Relaxed structures from a DFT study of SiHCl3 adsorbed on α-cristobalite SiO2(101) with 2.4 OSiMe3 and 2.4 OH per nm²

They can include metastable forms and reference structures, such as a clean host or a free molecule. Learned potentials proposed many of the starting structures, and made any amorphous part.

A slab (C12Cl3H49O64Si37), relaxed in r2SCAN+rVV10 with the first 40 atoms held:
165
Lattice="12.8567 0 0 -2.0524 12.6918 0 0 0 33" pbc="T T F"
H 7.08 2.814 5
H 3.353 5.987 5
H -0.375 9.16 5
H 8.755 12.333 5
H 1.73 0.184 5.474
H 10.859 3.357 5.474
H 7.132 6.53 5.474
H 3.405 9.703 5.474
O 5.86 1.102 6.332
O 2.133 4.275 6.332
O 11.262 7.448 6.332
O 7.535 10.621 6.332
Si 6.589 2.542 6.355
Si 2.862 5.715 6.355
Si -0.866 8.888 6.355
Si 8.264 12.061 6.355
Si 2.254 0.294 6.843
O 9.267 0.518 6.773
Si 11.383 3.467 6.843
O 5.539 3.691 6.773
Si 7.656 6.64 6.843
O 1.812 6.864 6.773
Si 3.929 9.813 6.843
O 10.941 10.037 6.773
O 0 2.816 6.898
O 9.129 5.989 6.898
O 5.402 9.162 6.898
O 1.675 12.335 6.898
Si 5.232 0.017 7.345
O 2.383 1.84 7.29
Si 1.505 3.19 7.345
O 11.512 5.013 7.29
Si 10.634 6.363 7.345
O 7.785 8.186 7.29
Si 6.907 9.536 7.345
O 4.058 11.358 7.29
O 7.806 2.577 7.414
O 4.078 5.75 7.414
O 0.351 8.923 7.414
O 9.48 12.096 7.414
Si 9.103 1.723 7.832
Si 5.377 4.891 7.848
Si 1.648 8.068 7.841
O 10.411 2.67 7.866
O 6.681 5.845 7.866
O 2.957 9.015 7.866
Si 10.777 11.235 7.855
O -0.774 12.189 7.865
O 5.28 0.628 8.838
O 1.534 3.804 8.846
O 10.684 6.999 8.829
O 6.928 10.149 8.85
O 8.869 1.125 9.304
O 5.185 4.298 9.338
O 1.426 7.487 9.326
O 10.581 10.648 9.349
O 9.569 5.082 10.2
Si 4.822 0.2 10.323
O 0.474 1.891 10.278
Si 1.106 3.377 10.345
Si 10.227 6.557 10.311
O 5.831 8.247 10.263
Si 6.485 9.724 10.345
O 2.093 11.424 10.259
O 11.08 0.577 10.642
Si 9.588 1.173 10.743
O 3.605 6.933 10.708
O 7.355 3.77 10.777
Si 5.847 4.339 10.812
Si 2.11 7.532 10.786
O -0.133 10.107 10.811
Si -1.641 10.679 10.839
O 3.721 1.253 10.853
O -0.003 4.395 10.932
O 9.121 7.591 10.866
O 5.385 10.748 10.945
O 6.086 0.251 11.322
Si 12.532 0.897 11.28
O 9.689 2.686 11.311
O 2.377 3.44 11.339
Si 8.868 4.076 11.26
O 11.491 6.59 11.31
Si 5.08 7.242 11.286
Si 1.369 10.432 11.321
O 5.903 5.855 11.386
O 2.189 9.038 11.378
O 7.741 9.757 11.356
O -1.576 12.194 11.419
O 8.708 0.269 11.732
Si 3.614 2.526 11.842
O 4.963 3.418 11.795
O 1.235 6.61 11.769
O 10.317 9.763 11.819
Si -0.113 5.724 11.853
Si 8.979 8.854 11.872
Si 5.3 12.089 11.853
O 12.422 1.53 12.769
O 8.952 4.687 12.76
O 5.045 7.847 12.793
O 1.411 11.057 12.818
H 12.056 2.414 12.864
H 4.636 8.707 12.928
H 8.467 5.495 12.951
H 1.045 11.935 12.961
O 3.369 1.977 13.332
O -0.317 5.315 13.393
O 8.721 8.302 13.353
O 5.138 11.739 13.413
H 7.62 2.207 13.586
H -0.066 8.396 13.612
H 11.077 8.069 13.887
H 5.959 1.758 13.966
H 6.646 6.081 14.069
H 9.902 0.592 14.16
H 6.412 9.873 14.201
C 6.982 1.745 14.344
H 3.769 4.918 14.271
C -0.787 7.988 14.327
H 0.905 3.553 14.446
Si 7.566 0.015 14.727
H 5.172 3.973 14.768
Si -0.304 6.251 14.778
H 2.12 6.725 14.755
Si 7.983 8.044 14.818
Si 3.144 2.587 14.865
C 7.317 6.306 14.903
Cl -1.757 11.677 14.919
C 9.41 0.084 14.992
H 0.795 1.877 14.964
C 4.119 4.168 14.985
H 8.083 5.532 14.971
C 1.323 2.817 15.135
C 6.594 9.252 15.077
H 7.819 11.795 15.103
H 7.029 2.382 15.232
H -0.757 8.634 15.207
H 5.663 8.735 15.315
H 10.389 5.31 15.52
C 1.409 6.358 15.5
H 3.418 0.318 15.817
H 6.71 6.23 15.81
H 9.63 0.655 15.9
H 1.78 5.413 15.89
C 11.397 5.365 15.937
H 6.836 9.914 15.91
H 3.585 11.758 15.941
H 4.057 4.612 15.982
C 3.783 1.319 16.066
H 4.87 1.28 16.072
H 11.749 4.34 16.073
H 9.69 9.303 16.058
H 1.118 3.149 16.156
H 10.038 7.577 16.161
C 9.239 8.314 16.161
C 4.626 11.971 16.188
H 1.397 7.08 16.322
H 5.088 11.036 16.504
H 11.341 5.834 16.921
Si -1.498 11.894 16.918
H 4.637 12.654 17.041
H 3.453 1.55 17.082
H 8.743 8.279 17.136
H 1.077 0.537 17.215
Cl -0.182 10.492 17.581
Cl 9.585 11.667 17.888

A slab (C12Cl3H49O64Si37), relaxed in r2SCAN+rVV10 with the first 40 atoms held:
165
Lattice="12.8567 0 0 -2.0524 12.6918 0 0 0 33" pbc="T T F"
H 7.08 2.814 5
H 3.353 5.987 5
H -0.375 9.16 5
H 8.755 12.333 5
H 1.73 0.184 5.474
H 10.859 3.357 5.474
H 7.132 6.53 5.474
H 3.405 9.703 5.474
O 5.86 1.102 6.332
O 2.133 4.275 6.332
O 11.262 7.448 6.332
O 7.535 10.621 6.332
Si 6.589 2.542 6.355
Si 2.862 5.715 6.355
Si -0.866 8.888 6.355
Si 8.264 12.061 6.355
Si 2.254 0.294 6.843
O 9.267 0.518 6.773
Si 11.383 3.467 6.843
O 5.539 3.691 6.773
Si 7.656 6.64 6.843
O 1.812 6.864 6.773
Si 3.929 9.813 6.843
O 10.941 10.037 6.773
O 0 2.816 6.898
O 9.129 5.989 6.898
O 5.402 9.162 6.898
O 1.675 12.335 6.898
Si 5.232 0.017 7.345
O 2.383 1.84 7.29
Si 1.505 3.19 7.345
O 11.512 5.013 7.29
Si 10.634 6.363 7.345
O 7.785 8.186 7.29
Si 6.907 9.536 7.345
O 4.058 11.358 7.29
O 7.806 2.577 7.414
O 4.078 5.75 7.414
O 0.351 8.923 7.414
O 9.48 12.096 7.414
Si 9.105 1.723 7.832
Si 5.377 4.892 7.845
Si 1.648 8.068 7.84
O 10.411 2.672 7.866
O 6.681 5.846 7.866
O 2.957 9.015 7.866
Si 10.778 11.234 7.856
O -0.774 12.19 7.865
O 5.272 0.628 8.839
O 1.531 3.8 8.849
O 10.681 7.006 8.827
O 6.921 10.155 8.845
O 8.887 1.123 9.307
O 5.187 4.292 9.331
O 1.426 7.479 9.323
O 10.593 10.64 9.349
O 9.633 5.056 10.195
Si 4.848 0.179 10.331
O 0.529 1.869 10.304
Si 10.264 6.542 10.314
O 5.875 8.222 10.257
Si 6.506 9.708 10.342
O 2.134 11.397 10.26
Si 1.148 3.361 10.358
O 11.119 0.587 10.633
Si 9.618 1.16 10.74
O 7.394 3.774 10.718
O 3.635 6.919 10.654
Si 5.879 4.321 10.79
Si 2.139 7.511 10.769
O -0.104 10.092 10.796
Si -1.616 10.658 10.834
O 3.743 1.204 10.906
O 9.149 7.544 10.912
O 0.037 4.358 10.983
O 5.405 10.709 10.976
Si 8.895 4.066 11.243
O 6.135 0.236 11.3
Si 12.568 0.879 11.292
O 9.698 2.667 11.328
O 2.444 3.433 11.318
O 11.55 6.582 11.284
Si 5.101 7.217 11.263
O 7.787 9.75 11.318
Si 1.398 10.407 11.315
O 5.921 5.83 11.382
O 2.218 9.012 11.37
O -1.555 12.167 11.424
O 8.757 0.226 11.72
O 5.03 3.369 11.771
O 1.289 6.579 11.764
O 10.352 9.729 11.811
Si 3.662 2.511 11.854
Si -0.072 5.714 11.863
Si 9 8.842 11.873
Si 5.335 12.071 11.855
O 8.945 4.69 12.739
O 12.458 1.488 12.791
O 5.032 7.821 12.768
O 1.441 11.014 12.817
H 12.093 2.371 12.903
H 8.474 5.512 12.901
H 4.62 8.681 12.892
H 1.029 11.867 12.99
O 3.422 2.029 13.367
O -0.299 5.36 13.414
O 8.697 8.343 13.364
O 5.166 11.757 13.421
H 7.862 2.192 13.547
H -0.083 8.47 13.537
H 6.168 1.868 13.92
H 11.074 8.112 13.856
H 3.733 5.075 13.965
H 10.035 0.343 14.175
H 6.744 6.044 14.183
H 6.313 9.86 14.249
C 7.187 1.79 14.306
C -0.779 8.056 14.272
H 0.928 3.59 14.459
H 5.19 4.22 14.475
Si 7.639 0.029 14.725
C 4.146 4.414 14.731
H 2.155 6.855 14.689
Si 3.242 2.788 14.842
Si -0.26 6.341 14.766
Si 7.972 8.089 14.833
H 8.265 5.588 14.989
C 7.448 6.31 14.977
Cl -1.407 11.768 14.955
C 7.426 12.639 15.028
H 0.953 1.952 15.111
H -0.741 8.714 15.143
C 6.474 9.166 15.074
H 7.27 2.442 15.18
C 1.422 2.936 15.179
H 5.573 8.56 15.179
H 7.782 11.625 15.217
C 1.462 6.493 15.451
H 10.442 5.461 15.602
H 4.13 4.958 15.678
H 9.738 0.556 15.899
H 1.854 5.561 15.854
H 6.903 6.196 15.919
H 3.552 12.036 15.913
C 11.461 5.523 15.99
H 9.511 9.579 16.009
H 6.593 9.756 15.984
H 3.691 0.69 16.074
H 5.108 1.739 16.091
C 4.021 1.728 16.151
H 1.239 3.326 16.183
H 11.802 4.503 16.183
H 10.094 7.917 16.151
C 9.201 8.54 16.152
C 4.612 12.072 16.166
H 1.451 7.231 16.259
H 4.921 11.062 16.436
Cl 1.162 10.566 16.687
Si -0.746 11.256 16.803
H 11.433 6.052 16.946
H 6.774 0.017 17.048
H 3.733 2.086 17.142
H 8.733 8.465 17.137
H -1.592 10.204 17.371
Cl 1.229 0.191 18.022

A slab (C12Cl3H49O64Si37), relaxed in r2SCAN+rVV10 with the first 40 atoms held:
165
Lattice="12.8567 0 0 -2.0524 12.6918 0 0 0 33" pbc="T T F"
H 7.08 2.814 5
H 3.353 5.987 5
H -0.375 9.16 5
H 8.755 12.333 5
H 1.73 0.184 5.474
H 10.859 3.357 5.474
H 7.132 6.53 5.474
H 3.405 9.703 5.474
O 5.86 1.102 6.332
O 2.133 4.275 6.332
O 11.262 7.448 6.332
O 7.535 10.621 6.332
Si 6.589 2.542 6.355
Si 2.862 5.715 6.355
Si -0.866 8.888 6.355
Si 8.264 12.061 6.355
Si 2.254 0.294 6.843
O 9.267 0.518 6.773
Si 11.383 3.467 6.843
O 5.539 3.691 6.773
Si 7.656 6.64 6.843
O 1.812 6.864 6.773
Si 3.929 9.813 6.843
O 10.941 10.037 6.773
O 0 2.816 6.898
O 9.129 5.989 6.898
O 5.402 9.162 6.898
O 1.675 12.335 6.898
Si 5.232 0.017 7.345
O 2.383 1.84 7.29
Si 1.505 3.19 7.345
O 11.512 5.013 7.29
Si 10.634 6.363 7.345
O 7.785 8.186 7.29
Si 6.907 9.536 7.345
O 4.058 11.358 7.29
O 7.806 2.577 7.414
O 4.078 5.75 7.414
O 0.351 8.923 7.414
O 9.48 12.096 7.414
Si 9.104 1.723 7.832
Si 5.377 4.892 7.846
Si 1.648 8.068 7.84
O 10.411 2.672 7.866
O 6.681 5.846 7.866
O 2.957 9.015 7.866
Si 10.778 11.234 7.856
O -0.774 12.19 7.865
O 5.27 0.629 8.839
O 1.534 3.801 8.848
O 10.68 7.005 8.828
O 6.92 10.156 8.845
O 8.885 1.123 9.306
O 5.187 4.293 9.331
O 1.425 7.479 9.323
O 10.591 10.64 9.349
O 9.623 5.063 10.199
Si 4.843 0.186 10.331
O 0.522 1.874 10.3
Si 10.258 6.547 10.316
O 5.865 8.23 10.258
Si 6.501 9.714 10.343
O 2.128 11.404 10.267
Si 1.143 3.365 10.355
O 11.115 0.585 10.632
Si 9.617 1.163 10.739
O 7.389 3.775 10.729
O 3.629 6.919 10.66
Si 5.875 4.325 10.793
Si 2.134 7.512 10.771
O -0.107 10.093 10.797
Si -1.618 10.661 10.835
O 3.739 1.213 10.901
O 9.145 7.554 10.909
O 0.031 4.367 10.967
O 5.401 10.719 10.974
Si 8.892 4.067 11.248
O 6.13 0.245 11.3
Si 12.565 0.882 11.289
O 9.701 2.672 11.322
O 2.433 3.436 11.323
O 11.542 6.585 11.289
Si 5.096 7.221 11.265
O 7.78 9.755 11.32
Si 1.393 10.409 11.318
O 5.919 5.836 11.382
O 2.215 9.015 11.369
O -1.554 12.172 11.42
O 8.753 0.235 11.722
O 5.019 3.379 11.774
O 1.281 6.584 11.768
O 10.347 9.738 11.815
Si 3.654 2.516 11.854
Si -0.078 5.715 11.86
Si 8.996 8.849 11.874
Si 5.33 12.08 11.854
O 8.948 4.686 12.745
O 12.454 1.491 12.788
O 5.03 7.825 12.77
O 1.432 11.011 12.823
H 12.089 2.374 12.9
H 8.442 5.484 12.923
H 4.613 8.683 12.896
H 1.047 11.877 12.992
O 3.415 2.027 13.366
O -0.302 5.34 13.406
O 8.694 8.351 13.366
O 5.158 11.767 13.421
H 7.824 2.204 13.532
H -0.104 8.422 13.557
H 6.135 1.87 13.917
H 11.046 8.09 13.864
H 3.656 5.081 13.959
H 6.706 6.066 14.102
H 10.016 0.385 14.176
H 6.309 9.872 14.226
C 7.157 1.802 14.297
C -0.811 8.018 14.288
H 0.897 3.561 14.452
H 5.135 4.26 14.464
Si 7.623 0.046 14.722
C 4.087 4.43 14.724
Si 3.216 2.786 14.839
Si -0.315 6.296 14.776
H 2.096 6.838 14.81
Si 7.943 8.084 14.821
C 7.382 6.313 14.925
Cl -1.504 11.727 14.944
H 8.185 5.576 14.969
C 7.41 12.671 15.026
H 0.938 1.912 15.072
C 6.469 9.192 15.062
H 7.241 2.459 15.168
C 1.393 2.9 15.164
H 5.558 8.604 15.191
H -0.768 8.678 15.157
H 7.776 11.659 15.209
H 10.364 5.383 15.501
C 1.379 6.436 15.531
H 4.063 4.974 15.671
H 6.796 6.2 15.842
H 9.716 0.587 15.9
C 11.364 5.444 15.937
H 1.768 5.494 15.91
H 3.542 12.045 15.921
H 6.61 9.797 15.959
H 3.676 0.703 16.087
H 5.094 1.75 16.085
H 11.706 4.422 16.117
H 9.467 9.525 16.077
C 4.008 1.741 16.152
H 1.192 3.268 16.174
H 10.053 7.858 16.15
C 9.16 8.48 16.169
C 4.603 12.086 16.168
H 1.328 7.14 16.367
H 4.919 11.077 16.434
Cl 1.114 10.599 16.652
Si -0.802 11.265 16.79
H 11.289 5.948 16.903
H 6.77 0.03 17.049
H 3.728 2.109 17.142
H 8.68 8.359 17.144
H -1.621 10.214 17.399
Cl 1.171 0.225 17.975

A slab (C12Cl3H49O64Si37), relaxed in r2SCAN+rVV10 with the first 40 atoms held:
165
Lattice="12.8567 0 0 -2.0524 12.6918 0 0 0 33" pbc="T T F"
H 7.08 2.814 5
H 3.353 5.987 5
H -0.375 9.16 5
H 8.755 12.333 5
H 1.73 0.184 5.474
H 10.859 3.357 5.474
H 7.132 6.53 5.474
H 3.405 9.703 5.474
O 5.86 1.102 6.332
O 2.133 4.275 6.332
O 11.262 7.448 6.332
O 7.535 10.621 6.332
Si 6.589 2.542 6.355
Si 2.862 5.715 6.355
Si -0.866 8.888 6.355
Si 8.264 12.061 6.355
Si 2.254 0.294 6.843
O 9.267 0.518 6.773
Si 11.383 3.467 6.843
O 5.539 3.691 6.773
Si 7.656 6.64 6.843
O 1.812 6.864 6.773
Si 3.929 9.813 6.843
O 10.941 10.037 6.773
O 0 2.816 6.898
O 9.129 5.989 6.898
O 5.402 9.162 6.898
O 1.675 12.335 6.898
Si 5.232 0.017 7.345
O 2.383 1.84 7.29
Si 1.505 3.19 7.345
O 11.512 5.013 7.29
Si 10.634 6.363 7.345
O 7.785 8.186 7.29
Si 6.907 9.536 7.345
O 4.058 11.358 7.29
O 7.806 2.577 7.414
O 4.078 5.75 7.414
O 0.351 8.923 7.414
O 9.48 12.096 7.414
Si 9.103 1.722 7.834
Si 5.377 4.892 7.847
Si 1.648 8.069 7.839
O 10.41 2.671 7.866
O 6.681 5.845 7.866
O 2.957 9.015 7.865
Si 10.778 11.234 7.856
O -0.774 12.19 7.865
O 5.283 0.628 8.838
O 10.679 7.006 8.825
O 6.935 10.153 8.845
O 1.522 3.801 8.85
O 8.875 1.121 9.307
O 5.183 4.295 9.333
O 1.428 7.486 9.324
O 10.588 10.646 9.35
O 9.606 5.07 10.202
Si 4.838 0.189 10.325
O 0.492 1.886 10.301
Si 10.246 6.552 10.31
O 5.862 8.233 10.253
Si 6.501 9.714 10.339
O 2.111 11.413 10.251
Si 1.123 3.373 10.358
O 11.093 0.577 10.639
Si 9.597 1.163 10.746
O 7.376 3.771 10.737
O 3.626 6.934 10.676
Si 5.865 4.329 10.799
Si 2.131 7.528 10.774
O -0.119 10.104 10.807
Si -1.63 10.671 10.84
O 3.735 1.229 10.875
O 9.133 7.568 10.886
O 5.397 10.731 10.94
O 0.02 4.379 10.983
O 6.108 0.236 11.319
Si 12.541 0.889 11.29
O 9.69 2.675 11.32
O 2.414 3.436 11.327
Si 8.88 4.069 11.251
O 11.527 6.598 11.286
Si 5.098 7.23 11.27
O 7.762 9.754 11.341
Si 1.384 10.425 11.315
O 5.915 5.842 11.381
O 2.205 9.032 11.372
O -1.57 12.183 11.426
O 8.726 0.249 11.737
Si 3.642 2.518 11.846
O 5 3.393 11.783
O 1.271 6.599 11.762
O 10.332 9.746 11.816
Si -0.091 5.737 11.863
Si 8.989 8.846 11.873
Si 5.317 12.069 11.851
O 8.937 4.681 12.75
O 12.423 1.508 12.785
O 5.049 7.836 12.775
O 1.432 11.049 12.812
H 12.065 2.395 12.886
H 8.482 5.512 12.92
H 4.652 8.703 12.905
H 1.065 11.926 12.963
O 3.403 1.996 13.346
O -0.317 5.402 13.418
O 8.707 8.311 13.356
O 5.151 11.696 13.406
H -0.044 8.502 13.493
H 7.696 2.141 13.656
H 11.124 8.173 13.883
H 6.006 1.738 13.965
H 3.905 4.963 14.19
H 6.772 6.012 14.248
H 9.916 0.354 14.3
H 0.994 3.692 14.337
C -0.715 8.117 14.266
H 6.38 9.852 14.306
C 7.014 1.687 14.381
H 2.225 6.838 14.532
H 5.271 3.979 14.716
Si -0.195 6.4 14.756
Si 8.027 8.061 14.846
Si 5.469 12.626 14.76
Si 3.189 2.673 14.855
C 4.226 4.22 14.925
H 0.819 2.062 14.988
H 8.316 5.558 15.011
C 7.502 6.284 15.017
C 1.378 2.994 15.082
H -0.638 8.798 15.117
C 6.53 9.134 15.111
Cl -1.729 11.925 15.079
C 7.298 12.627 15.136
H 5.627 8.526 15.185
H 7.043 2.309 15.28
C 1.565 6.528 15.346
H 7.697 11.633 15.343
H 10.547 5.532 15.704
H 1.954 5.602 15.764
H 3.424 11.769 15.832
H 3.311 0.458 15.947
H 4.181 4.692 15.909
H 9.686 9.51 15.902
H 9.546 0.564 16.01
C 11.582 5.599 16.043
H 6.986 6.181 15.976
H 6.638 9.694 16.042
H 4.842 1.322 16.117
C 3.76 1.44 16.121
H 1.179 3.408 16.073
H 1.62 7.298 16.121
C 9.302 8.512 16.124
C 4.467 11.874 16.135
H 11.931 4.581 16.231
H 10.149 7.83 16.151
H 4.837 10.881 16.389
H 11.598 6.141 16.991
H 4.495 12.486 17.039
H 3.46 1.762 17.121
H 8.848 8.535 17.118
Si -1.831 11.805 17.1
H 9.711 11.3 17.507
Cl -0.377 10.55 17.771
Cl 0.482 0.948 17.933
